Na3LuBr6 (R3)

This crystal was built from Na3LuCl6 (R3; itself a constructed crystal) by replacing Cl by Br.

Our DFT code relaxed the cell in HSE06, with our DFT code's soft PAW datasets, plane waves to 420 eV, Gaussian smearing of 0.02 eV, and energies, forces and stresses corrected to twice the k-points along each axis by r2SCAN's change. A copy was also relaxed with r2SCAN (our DFT code) and r2SCAN+SOC (our DFT code).

Computing times, on virtual CPUs of a shared AMD EPYC server
Method | k-points | One run
HSE06 (our DFT code) | 3×3×3 | 54 s on 2 CPUs
r2SCAN (our DFT code) | 5×5×5 | 92 s on 1 CPU
MVS (VASP) | 5×5×5 | not given
r2SCAN+SOC (our DFT code) | 5×5×5 | 2.7 min on 2 CPUs
HSE06+BSE (VASP) | 4×4×4 | not given
One run is the wall time to compute the 10-atom cell from scratch, at fixed geometry with those k-points, plus any analysis of its bands, orbitals and charges, which differs between methods. Semilocal runs correct the energies, forces and stresses of HSE06 (our DFT code) for a coarse k-mesh, and a single run's time leaves them out. The time of a method with +BSE in its name includes its semilocal bands and screening, but not the run whose gap it borrows.

The formation energy's elemental references include the Br2 molecule.

Property | Method and value
Band gap (eV) | HSE06 gives 5.64, r2SCAN gives 5.26, r2SCAN+SOC gives 5.10
Formation energy (eV/atom) | HSE06 gives −1.896, r2SCAN gives −2.025, r2SCAN+SOC gives −2.021
Volume per atom (Å³) | HSE06 gives 31.06, r2SCAN gives 30.25, r2SCAN+SOC gives 30.24
Harmonic-mean hole mass (m_e) | r2SCAN gives 1.17

In HSE06 the gap is direct. Local-orbital rev-vdW-DF2 in the program CP2K has no result, as it failed a test of convergence. The hybrid revM11 in the program VASP has no result, as it failed a test of convergence.

At 0 K, HSE06 finds no imaginary vibration at the zone centre.

data_Na3LuBr6
_symmetry_space_group_name_H-M 'R3'
_symmetry_Int_Tables_number 146
_cell_length_a 7.362
_cell_length_b 7.362
_cell_length_c 19.848
_cell_angle_alpha 90
_cell_angle_beta 90
_cell_angle_gamma 120
loop_
_atom_site_label
_atom_site_fract_x
_atom_site_fract_y
_atom_site_fract_z
Na1 0 0 0.0017
Na2 0 0 0.1991
Na3 0 0 0.4939
Br1 0.3375 0.0358 0.0984
Br2 0.3271 0.3678 0.2703
Lu1 0 0 0.69